Relaxed point defects in Ta2Fe3Si (P63/mmc)

Each is one defect in a periodic cell, named by the atoms that it adds and removes. Nearby atoms may have rearranged, and its site needn't be the most stable one. Unless it was free, the lattice is the bulk crystal's, which may come from another functional.

One Ta vacancy (Fe24Si8Ta15, net moment 0.1 μB), relaxed in r2SCAN:
47
Lattice="-4.8018 0 7.917 -4.8018 0 -7.917 4.8018 -8.317 0" pbc="T T T"
Fe -2.403 -5.574 -5.957
Fe -1.227 -7.616 -5.942
Fe -3.632 -3.454 -5.943
Fe -4.802 -1.424 -5.928
Ta 0 -5.549 -4.614
Ta -2.399 -1.383 -4.447
Si -2.401 -4.158 -3.972
Si -4.802 -0.003 -3.948
Ta -2.381 -6.921 -3.444
Ta -4.802 -2.766 -3.44
Fe 0 -6.896 -1.957
Fe -3.627 -4.868 -1.989
Fe -1.17 -4.866 -1.991
Fe 1.17 -4.866 -1.991
Fe -2.394 -2.743 -1.986
Fe -1.224 -0.712 -1.977
Fe -6.031 -0.707 -1.949
Fe -3.572 -0.707 -1.949
Ta 0 -2.77 -0.5
Ta -2.539 -6.853 -0.446
Ta 2.539 -6.853 -0.446
Ta -4.802 -2.931 -0.449
Si -2.389 -4.151 -0.004
Si 2.389 -4.151 -0.004
Si -4.802 -0.001 0.003
Si 0 -0.015 0.012
Ta 0 -5.553 0.478
Ta -7.196 -1.383 0.484
Ta -2.407 -1.383 0.484
Fe -3.575 -7.616 1.975
Fe -1.222 -7.608 1.98
Fe 1.222 -7.608 1.98
Fe -2.398 -5.574 1.96
Fe -5.982 -3.451 1.961
Fe -3.622 -3.451 1.961
Fe -1.17 -3.454 1.974
Fe -4.802 -1.413 1.98
Ta 0 -5.547 3.468
Ta -2.403 -1.383 3.47
Si -2.401 -4.158 3.945
Si -4.802 -0.003 3.962
Ta -4.802 -2.796 4.437
Ta -2.421 -6.921 4.473
Fe 0 -6.9 5.936
Fe -1.175 -4.868 5.928
Fe -2.407 -2.743 5.931
Fe -3.577 -0.712 5.94

One Fe vacancy (Fe23Si8Ta16, net moment 1.5 μB), relaxed in r2SCAN:
47
Lattice="-4.8018 0 7.917 -4.8018 0 -7.917 4.8018 -8.317 0" pbc="T T T"
Fe -1.223 -7.611 -5.938
Fe -2.401 -5.573 -5.938
Fe -3.624 -3.448 -5.938
Fe -4.813 -1.424 -5.938
Ta -0.026 -5.553 -4.454
Ta -2.401 -1.381 -4.463
Si -2.401 -4.148 -3.964
Si -4.79 -0.003 -3.969
Ta -4.799 -2.777 -3.463
Ta -2.401 -6.934 -3.444
Fe 0 -6.902 -1.979
Fe -3.626 -4.867 -1.987
Fe -1.176 -4.867 -1.987
Fe 1.176 -4.867 -1.971
Fe -2.401 -2.754 -1.964
Fe -6.028 -0.707 -1.978
Fe -3.576 -0.707 -1.981
Fe -1.226 -0.707 -1.981
Ta -2.401 -6.929 -0.478
Ta 2.401 -6.934 -0.515
Ta -4.804 -2.777 -0.495
Ta 0.002 -2.777 -0.495
Si -2.401 -4.204 0.032
Si -7.203 -4.148 0.006
Si -9.592 -0.003 0.011
Si -4.813 -0.003 0.011
Ta -4.827 -5.553 0.495
Ta 0.026 -5.553 0.495
Ta -7.203 -1.381 0.505
Ta -2.401 -1.394 0.495
Fe 1.223 -7.611 1.979
Fe -3.56 -7.509 1.979
Fe -1.242 -7.509 1.979
Fe -3.62 -3.498 1.979
Fe -1.182 -3.498 1.979
Fe -5.98 -3.448 1.979
Fe -4.791 -1.424 1.979
Ta 0.026 -5.553 3.463
Ta -2.401 -1.394 3.464
Si -2.401 -4.204 3.926
Si -4.813 -0.003 3.948
Ta -2.401 -6.929 4.437
Ta -4.804 -2.777 4.454
Fe 0 -6.902 5.938
Fe -1.176 -4.867 5.945
Fe -2.401 -2.754 5.923
Fe -3.576 -0.707 5.939

One Si vacancy (Fe24Si7Ta16), relaxed in r2SCAN:
47
Lattice="-4.8018 0 7.917 -4.8018 0 -7.917 4.8018 -8.317 0" pbc="T T T"
Fe -1.209 -7.62 -6.014
Fe -4.802 -1.395 -6.01
Fe -2.398 -5.579 -5.936
Fe -3.628 -3.446 -5.936
Ta 0 -5.544 -4.469
Ta -2.4 -1.388 -4.458
Si 0 -8.315 -3.987
Si -2.401 -4.158 -3.958
Ta -2.4 -6.929 -3.459
Ta -4.802 -2.774 -3.47
Fe 0 -6.906 -1.984
Fe -3.628 -4.871 -1.981
Fe -1.174 -4.866 -1.98
Fe 1.174 -4.866 -1.98
Fe -2.398 -2.737 -1.981
Fe -6.03 -0.705 -1.985
Fe -3.574 -0.705 -1.985
Fe -1.209 -0.697 -1.903
Ta -2.392 -6.929 -0.491
Ta 2.392 -6.929 -0.491
Ta -4.802 -2.768 -0.499
Ta 0 -2.777 -0.483
Si -2.401 -4.158 0
Si 2.401 -4.158 0
Si -4.802 0 0
Ta -4.802 -5.54 0.483
Ta 0 -5.549 0.499
Ta -7.194 -1.387 0.491
Ta -2.409 -1.387 0.491
Fe -3.593 -7.62 1.903
Fe -1.228 -7.611 1.985
Fe 1.228 -7.611 1.985
Fe -2.404 -5.579 1.981
Fe -5.976 -3.451 1.98
Fe -3.628 -3.451 1.98
Fe -1.173 -3.446 1.981
Fe -4.802 -1.411 1.984
Ta 0 -5.543 3.47
Ta -2.402 -1.388 3.459
Si -2.401 -4.158 3.959
Si -4.802 -0.001 3.987
Ta -2.402 -6.929 4.458
Ta -4.802 -2.773 4.47
Fe -1.173 -4.871 5.936
Fe -2.404 -2.737 5.936
Fe 0 -6.922 6.01
Fe -3.593 -0.697 6.014
